Computed properties of CdAlBiSe (R3m)

This crystal was derived from CdAlAsSe (R3m; itself a constructed crystal) by replacing As by Bi.

r2SCAN: meta-GGA DFT (VASP), gave the structure
HSE06: hybrid DFT (VASP), at the r2SCAN geometry

Computing times, on virtual CPUs of a shared Intel Xeon server
Method | k-points | One run
r2SCAN (VASP) | 8×8×8 | not given
r2SCAN+D3(BJ) (GPAW) | 8×8×8 | 2.3 min on 8 CPUs
TASK (GPAW) | 8×8×8 | 6 min on 2 CPUs
HSE06 (VASP) | 5×5×5 | not given
M06-2X (VASP) | 5×5×5 | not given
One run is the wall time to compute the 4-atom cell from scratch, at fixed geometry with those k-points, plus any analysis of its bands, orbitals and charges, which differs between methods.

Spin-orbit coupling is left out of the properties listed below, though the crystal holds Bi. The thermal expansion is from quasi-harmonic theory to first order, for the perfect crystal. Against 74 measured crystals, r2SCAN's mean coefficient was typically 10% off, and one time in ten 30% or more. PBEsol's was no worse, at 9% and 21%. The phonons were computed in supercells, with k-meshes of their own. The learned potential's expansion is only a rough guide: typically 10% off PBEsol's, and at times a third or more.

Property | Method and value
Band gap (eV) | r2SCAN gives 0.09, HSE06 gives 0.36
Formation energy (eV/atom) | r2SCAN gives −0.410
Volume per atom (Å³) | r2SCAN gives 30.40
Mean linear thermal expansion coefficient at 300 K (10⁻⁶/K) | r2SCAN gives 6.84

The r2SCAN gap is so narrow that the bands may be crossed or inverted. M06-2X typically makes a semiconductor's gap 2.3 eV too wide. The hybrid M06-2X in the program VASP disagrees on the band gap, giving 2.20 eV. TASK in the program GPAW disagrees on the band gap, giving 0.82 eV.

At 0 K, r2SCAN finds no imaginary vibration at the zone centre.

data_CdAlBiSe
_symmetry_space_group_name_H-M 'R3m'
_symmetry_Int_Tables_number 160
_cell_length_a 4.429
_cell_length_b 4.429
_cell_length_c 21.475
_cell_angle_alpha 90
_cell_angle_beta 90
_cell_angle_gamma 120
loop_
_atom_site_label
_atom_site_fract_x
_atom_site_fract_y
_atom_site_fract_z
Al1 0 0 0.5008
Bi1 0 0 0.1247
Se1 0 0 0.6139
Cd1 0 0 0.9918